Relaxed structures from a DFT study of the reaction 2 As (top layer) → As2(g) + a dimer vacancy (desorption of a group V dimer) at the two atoms of one dimer (bare As and bare As) on clean Si(001)-2×1, strained by +3.0% in its plane

They can include metastable forms and reference structures, such as a clean host or a free molecule. Learned potentials proposed many of the starting structures, and made any amorphous part.

A slab (As2H32Si110), relaxed in r2SCAN+rVV10 with the first 64 atoms held:
144
Lattice="15.836 0 0 0 15.836 0 0 0 22.5" pbc="T T F"
H 1.98 0.826 6
H 5.939 0.826 6
H 9.898 0.826 6
H 13.857 0.826 6
H 1.98 3.134 6
H 5.939 3.134 6
H 9.898 3.134 6
H 13.857 3.134 6
H 1.98 4.785 6
H 5.939 4.785 6
H 9.898 4.785 6
H 13.857 4.785 6
H 1.98 7.093 6
H 5.939 7.093 6
H 9.898 7.093 6
H 13.857 7.093 6
H 1.98 8.743 6
H 5.939 8.743 6
H 9.898 8.743 6
H 13.857 8.743 6
H 1.98 11.052 6
H 5.939 11.052 6
H 9.898 11.052 6
H 13.857 11.052 6
H 1.98 12.703 6
H 5.939 12.703 6
H 9.898 12.703 6
H 13.857 12.703 6
H 1.98 15.011 6
H 5.939 15.011 6
H 9.898 15.011 6
H 13.857 15.011 6
Si 1.98 1.98 6.943
Si 5.939 1.98 6.943
Si 9.898 1.98 6.943
Si 13.857 1.98 6.943
Si 1.98 5.939 6.943
Si 5.939 5.939 6.943
Si 9.898 5.939 6.943
Si 13.857 5.939 6.943
Si 1.98 9.898 6.943
Si 5.939 9.898 6.943
Si 9.898 9.898 6.943
Si 13.857 9.898 6.943
Si 1.98 13.857 6.943
Si 5.939 13.857 6.943
Si 9.898 13.857 6.943
Si 13.857 13.857 6.943
Si 0 1.98 8.273
Si 3.959 1.98 8.273
Si 7.918 1.98 8.273
Si 11.877 1.98 8.273
Si 0 5.939 8.273
Si 3.959 5.939 8.273
Si 7.918 5.939 8.273
Si 11.877 5.939 8.273
Si 0 9.898 8.273
Si 3.959 9.898 8.273
Si 7.918 9.898 8.273
Si 11.877 9.898 8.273
Si 0 13.857 8.273
Si 3.959 13.857 8.273
Si 7.918 13.857 8.273
Si 11.877 13.857 8.273
Si 4.017 0 9.595
Si 7.904 0 9.602
Si 11.934 0 9.6
Si 15.822 0 9.603
Si 3.976 3.961 9.606
Si 7.867 3.961 9.606
Si 11.891 3.959 9.604
Si 15.776 3.96 9.599
Si 4.014 7.918 9.592
Si 7.89 7.918 9.588
Si 11.938 7.918 9.588
Si 15.827 7.918 9.599
Si 3.976 11.875 9.606
Si 7.866 11.875 9.605
Si 11.891 11.877 9.604
Si 15.776 11.876 9.598
Si 2.013 0 10.822
Si 9.926 0 10.828
Si 1.946 3.96 10.824
Si 9.874 3.964 10.839
Si 2.014 7.918 10.823
Si 9.919 7.918 10.785
Si 1.946 11.876 10.823
Si 9.874 11.873 10.839
Si 5.962 0 11.031
Si 13.882 0 11.038
Si 5.919 3.966 11.045
Si 13.827 3.959 11.037
Si 5.954 7.919 11.024
Si 13.885 7.919 11.023
Si 5.919 11.87 11.045
Si 13.827 11.877 11.036
Si 1.978 1.979 12.107
Si 9.902 1.978 12.116
Si 1.979 5.939 12.108
Si 9.884 5.966 12.078
Si 1.979 9.896 12.108
Si 9.883 9.871 12.078
Si 1.978 13.856 12.105
Si 9.902 13.858 12.115
Si 5.931 1.978 12.419
Si 13.855 1.98 12.427
Si 13.86 5.949 12.415
Si 5.942 5.958 12.427
Si 5.942 9.879 12.427
Si 13.859 9.887 12.415
Si 5.931 13.859 12.42
Si 13.855 13.856 12.428
Si 3.826 1.879 13.626
Si 11.748 1.883 13.635
Si 0.129 2.08 13.626
Si 8.036 2.067 13.619
Si 0.128 5.841 13.627
Si 3.83 6.045 13.628
Si 8.083 5.958 13.585
Si 11.72 6.03 13.571
Si 3.831 9.793 13.628
Si 11.72 9.807 13.571
Si 8.083 9.88 13.586
Si 0.128 9.996 13.628
Si 0.13 13.756 13.625
Si 8.037 13.768 13.618
Si 3.825 13.957 13.625
Si 11.748 13.954 13.634
Si 1.008 -0.001 14.336
Si 8.936 0 14.34
Si 2.953 3.963 14.334
Si 10.87 3.965 14.322
Si 1.008 7.918 14.34
Si 2.952 11.874 14.334
Si 10.868 11.872 14.322
Si 8.65 4.011 14.843
Si 8.648 11.826 14.847
Si 3.232 0 14.988
Si 11.156 0 14.985
Si 0.729 3.96 14.984
Si 3.23 7.919 14.993
As 8.581 7.919 14.959
As 11.122 7.919 15.008
Si 0.727 11.877 14.986

A slab (H32Si110), relaxed in r2SCAN+rVV10 with the first 64 atoms held:
142
Lattice="15.836 0 0 0 15.836 0 0 0 22.5" pbc="T T F"
H 1.98 0.826 6
H 5.939 0.826 6
H 9.898 0.826 6
H 13.857 0.826 6
H 1.98 3.134 6
H 5.939 3.134 6
H 9.898 3.134 6
H 13.857 3.134 6
H 1.98 4.785 6
H 5.939 4.785 6
H 9.898 4.785 6
H 13.857 4.785 6
H 1.98 7.093 6
H 5.939 7.093 6
H 9.898 7.093 6
H 13.857 7.093 6
H 1.98 8.743 6
H 5.939 8.743 6
H 9.898 8.743 6
H 13.857 8.743 6
H 1.98 11.052 6
H 5.939 11.052 6
H 9.898 11.052 6
H 13.857 11.052 6
H 1.98 12.703 6
H 5.939 12.703 6
H 9.898 12.703 6
H 13.857 12.703 6
H 1.98 15.011 6
H 5.939 15.011 6
H 9.898 15.011 6
H 13.857 15.011 6
Si 1.98 1.98 6.943
Si 5.939 1.98 6.943
Si 9.898 1.98 6.943
Si 13.857 1.98 6.943
Si 1.98 5.939 6.943
Si 5.939 5.939 6.943
Si 9.898 5.939 6.943
Si 13.857 5.939 6.943
Si 1.98 9.898 6.943
Si 5.939 9.898 6.943
Si 9.898 9.898 6.943
Si 13.857 9.898 6.943
Si 1.98 13.857 6.943
Si 5.939 13.857 6.943
Si 9.898 13.857 6.943
Si 13.857 13.857 6.943
Si 0 1.98 8.273
Si 3.959 1.98 8.273
Si 7.918 1.98 8.273
Si 11.877 1.98 8.273
Si 0 5.939 8.273
Si 3.959 5.939 8.273
Si 7.918 5.939 8.273
Si 11.877 5.939 8.273
Si 0 9.898 8.273
Si 3.959 9.898 8.273
Si 7.918 9.898 8.273
Si 11.877 9.898 8.273
Si 0 13.857 8.273
Si 3.959 13.857 8.273
Si 7.918 13.857 8.273
Si 11.877 13.857 8.273
Si 4.011 0.001 9.586
Si 7.904 0.002 9.605
Si 15.818 -0.002 9.6
Si 3.961 3.953 9.589
Si 7.874 3.966 9.604
Si 11.883 3.963 9.614
Si 15.779 3.952 9.583
Si 4.011 7.918 9.593
Si 7.895 7.913 9.605
Si 11.918 7.923 9.615
Si 15.813 7.917 9.603
Si 3.98 11.882 9.594
Si 7.885 11.872 9.618
Si 11.896 11.873 9.602
Si 15.795 11.884 9.578
Si 11.926 15.833 9.609
Si 1.942 3.951 10.817
Si 2.006 7.919 10.818
Si 1.955 11.883 10.813
Si 2.011 15.834 10.815
Si 9.919 0.005 10.856
Si 9.862 4.022 10.873
Si 9.902 7.915 10.853
Si 9.902 11.817 10.873
Si 5.952 0.005 11.013
Si 5.904 3.94 11.006
Si 13.847 3.951 11.01
Si 5.951 7.939 11.023
Si 13.877 7.894 11.04
Si 5.914 11.876 11.021
Si 13.857 11.9 10.999
Si 13.882 15.831 11.036
Si 1.98 1.974 12.103
Si 9.899 2.016 12.134
Si 1.975 5.935 12.096
Si 1.984 9.903 12.096
Si 9.937 13.829 12.136
Si 1.982 13.858 12.099
Si 9.974 6.019 12.223
Si 9.832 9.82 12.219
Si 5.921 1.969 12.412
Si 13.867 1.98 12.405
Si 5.89 5.932 12.372
Si 13.843 5.894 12.409
Si 5.962 9.921 12.412
Si 13.923 9.917 12.369
Si 5.912 13.867 12.387
Si 13.864 13.854 12.425
Si 8.017 5.471 13.351
Si 11.801 10.341 13.353
Si 3.825 1.864 13.627
Si 11.784 1.923 13.638
Si 8.018 2.016 13.625
Si 0.129 2.069 13.619
Si 0.119 5.831 13.595
Si 3.817 6.019 13.615
Si 3.846 9.807 13.591
Si 0.15 10.021 13.623
Si 0.136 13.76 13.62
Si 7.994 13.824 13.612
Si 11.767 13.918 13.647
Si 3.828 13.961 13.621
Si 11.834 6.1 13.743
Si 7.967 9.678 13.756
Si 10.977 4.032 14.227
Si 8.877 11.738 14.195
Si 2.948 3.939 14.328
Si 0.992 7.916 14.306
Si 2.959 11.879 14.319
Si 1.016 15.833 14.334
Si 8.979 15.823 14.344
Si 11.145 11.936 14.813
Si 11.196 0.014 14.924
Si 8.695 3.917 14.867
Si 3.215 7.925 14.925
Si 0.727 3.958 14.956
Si 0.738 11.891 14.992
Si 3.243 15.829 15.004
